Relaxed structures: Pa-3 RuSe2(100) on Pm-3m CsBr(100)

1 cell of RuSe2(100) on 2 of CsBr(100), with [001] along [011]; the film is strained by +1.4% and +1.4% in the plane and −0.5% along its normal. The learned potential PET-MAD placed the film on the substrate, for up to three pairs of terminations. DFT then relaxed up to 6 Å on each side of the interface, with the rest of the substrate held and the rest of the film rigid, and the same atoms of each slab alone.

The interface (10 Br, 10 Cs, 16 Ru and 32 Se atoms), relaxed in r2SCAN+rVV10:
68
Lattice="4.2709 4.2709 0 -4.2709 4.2709 0 0 0 57.6" pbc="T T F"
Br 2.132 2.138 6.543
Cs 0.005 4.277 8.346
Cs 0 0 8.35
Br -2.133 2.137 10.392
Br 2.132 2.137 10.602
Cs 0 0 12.623
Cs 0 4.271 12.623
Br -2.135 2.135 14.758
Br 2.135 2.135 14.758
Cs 0 0 16.894
Cs 0 4.271 16.894
Br -2.135 2.135 19.029
Br 2.135 2.135 19.029
Cs 0 0 21.165
Cs 0 4.271 21.165
Br -2.129 2.13 23.224
Br -2.141 6.397 23.392
Cs 0.004 8.51 25.408
Cs -0.002 4.284 25.459
Br -2.091 2.122 27.182
Se -0.788 5.517 28.95
Se -3.953 4.446 28.996
Ru 1.314 6.569 29.687
Ru 1.365 2.224 29.766
Se -0.778 3.388 30.307
Se 2.462 4.429 30.289
Se -2.893 5.554 31.913
Se 0.355 6.598 31.88
Ru -0.756 4.462 32.58
Ru 3.51 4.458 32.589
Se -1.867 2.322 33.293
Se 1.375 3.362 33.303
Se -4.006 4.459 34.846
Se -0.761 5.485 34.849
Ru 1.375 2.322 35.551
Ru 1.374 6.594 35.551
Se -0.759 3.431 36.255
Se 2.486 4.457 36.255
Se -2.895 5.565 37.809
Se 0.351 6.592 37.808
Ru -0.759 4.459 38.513
Ru 3.512 4.456 38.513
Se -1.869 2.323 39.216
Se 1.373 3.349 39.217
Se -4.006 4.459 40.77
Se -0.761 5.485 40.773
Ru 1.375 2.322 41.475
Ru 1.374 6.594 41.475
Se -0.759 3.431 42.179
Se 2.486 4.457 42.179
Se -2.895 5.565 43.733
Se 0.351 6.592 43.732
Ru -0.759 4.459 44.437
Ru 3.512 4.456 44.437
Se -1.869 2.323 45.14
Se 1.373 3.349 45.141
Se -3.977 4.467 46.695
Se -0.754 5.515 46.694
Ru 1.384 2.327 47.402
Ru 1.382 6.602 47.401
Se -0.761 3.427 48.081
Se 2.481 4.46 48.081
Se -2.919 5.533 49.736
Se 0.316 6.568 49.735
Ru -0.768 4.343 50.227
Ru 3.397 4.451 50.225
Se -1.838 2.307 51.021
Se 1.357 3.382 51.023

The strained slab of Pa-3 RuSe2(100) alone (16 Ru and 32 Se atoms), relaxed in r2SCAN+rVV10:
48
Lattice="4.2709 4.2709 0 -4.2709 4.2709 0 0 0 35.84" pbc="T T F"
Se -3.964 4.437 6.896
Se -0.773 5.516 6.896
Ru 1.362 2.204 7.678
Ru 1.265 6.571 7.678
Se -0.787 3.382 8.211
Se 2.444 4.423 8.211
Se -2.896 5.544 9.824
Se 0.334 6.584 9.824
Ru -0.759 4.445 10.513
Ru 3.507 4.45 10.512
Se -1.864 2.309 11.225
Se 1.371 3.346 11.226
Se -4.006 4.447 12.771
Se -0.762 5.473 12.774
Ru 1.374 2.31 13.477
Ru 1.373 6.582 13.476
Se -0.76 3.419 14.18
Se 2.485 4.445 14.181
Se -2.896 5.553 15.734
Se 0.35 6.581 15.733
Ru -0.759 4.447 16.438
Ru 3.511 4.445 16.438
Se -1.87 2.312 17.142
Se 1.372 3.337 17.142
Se -4.006 4.447 18.695
Se -0.762 5.473 18.698
Ru 1.374 2.31 19.401
Ru 1.373 6.582 19.4
Se -0.76 3.419 20.104
Se 2.485 4.445 20.105
Se -2.896 5.553 21.658
Se 0.35 6.581 21.657
Ru -0.759 4.447 22.362
Ru 3.511 4.445 22.362
Se -1.87 2.312 23.066
Se 1.372 3.337 23.066
Se -3.977 4.455 24.62
Se -0.755 5.503 24.62
Ru 1.384 2.316 25.327
Ru 1.381 6.59 25.326
Se -0.761 3.416 26.006
Se 2.48 4.448 26.006
Se -2.92 5.521 27.662
Se 0.315 6.557 27.66
Ru -0.769 4.331 28.153
Ru 3.396 4.439 28.151
Se -1.839 2.295 28.946
Se 1.357 3.37 28.948

The interface (10 Br, 10 Cs, 16 Ru and 32 Se atoms), relaxed in r2SCAN+rVV10:
68
Lattice="4.2709 4.2709 0 -4.2709 4.2709 0 0 0 60.48" pbc="T T F"
Cs 0.006 8.532 7.542
Br -2.125 2.131 9.312
Br -2.134 6.403 9.309
Cs 0.006 4.268 11.34
Cs -4.267 4.268 11.591
Br -2.135 2.135 13.608
Br 2.135 2.135 13.608
Cs 0 0 15.744
Cs 0 4.271 15.744
Br -2.135 2.135 17.879
Br 2.135 2.135 17.879
Cs 0 0 20.015
Cs 0 4.271 20.015
Br -2.135 2.135 22.15
Br 2.135 2.135 22.15
Cs 0.005 4.266 24.19
Cs -4.256 4.256 24.484
Br -2.112 2.115 26.499
Br -2.128 6.397 26.479
Cs 0.023 4.262 28.191
Se 2.231 2.341 30.814
Se -3.12 3.416 30.807
Ru 3.29 4.377 31.594
Ru -1.082 4.475 31.595
Se 0.098 2.326 32.132
Se 1.139 5.559 32.13
Se 3.3 3.447 33.742
Se -2.014 4.487 33.748
Ru 1.161 2.354 34.434
Ru 1.166 6.62 34.435
Se -0.976 1.249 35.149
Se 0.062 4.484 35.148
Se 2.189 2.349 36.693
Se -3.108 3.375 36.696
Ru -0.973 4.484 37.398
Ru 3.299 4.483 37.399
Se 0.139 2.347 38.103
Se 1.165 5.592 38.103
Se 3.3 3.455 39.656
Se -1.996 4.482 39.655
Ru 1.165 2.346 40.361
Ru 1.165 6.62 40.36
Se -0.974 1.239 41.064
Se 0.055 4.484 41.064
Se 2.189 2.349 42.617
Se -3.108 3.375 42.62
Ru -0.973 4.484 43.322
Ru 3.299 4.483 43.323
Se 0.139 2.347 44.027
Se 1.165 5.592 44.027
Se 3.3 3.455 45.58
Se -1.996 4.482 45.579
Ru 1.165 2.346 46.284
Ru 1.165 6.62 46.284
Se -0.974 1.239 46.988
Se 0.055 4.484 46.988
Se 2.218 2.357 48.542
Se -3.101 3.405 48.542
Ru -0.965 4.492 49.248
Ru 3.308 4.488 49.249
Se 0.134 2.35 49.928
Se 1.163 5.588 49.928
Se 3.276 3.423 51.584
Se -2.032 4.458 51.583
Ru 1.05 2.341 52.073
Ru 1.156 6.504 52.075
Se -0.99 1.272 52.871
Se 0.086 4.468 52.868
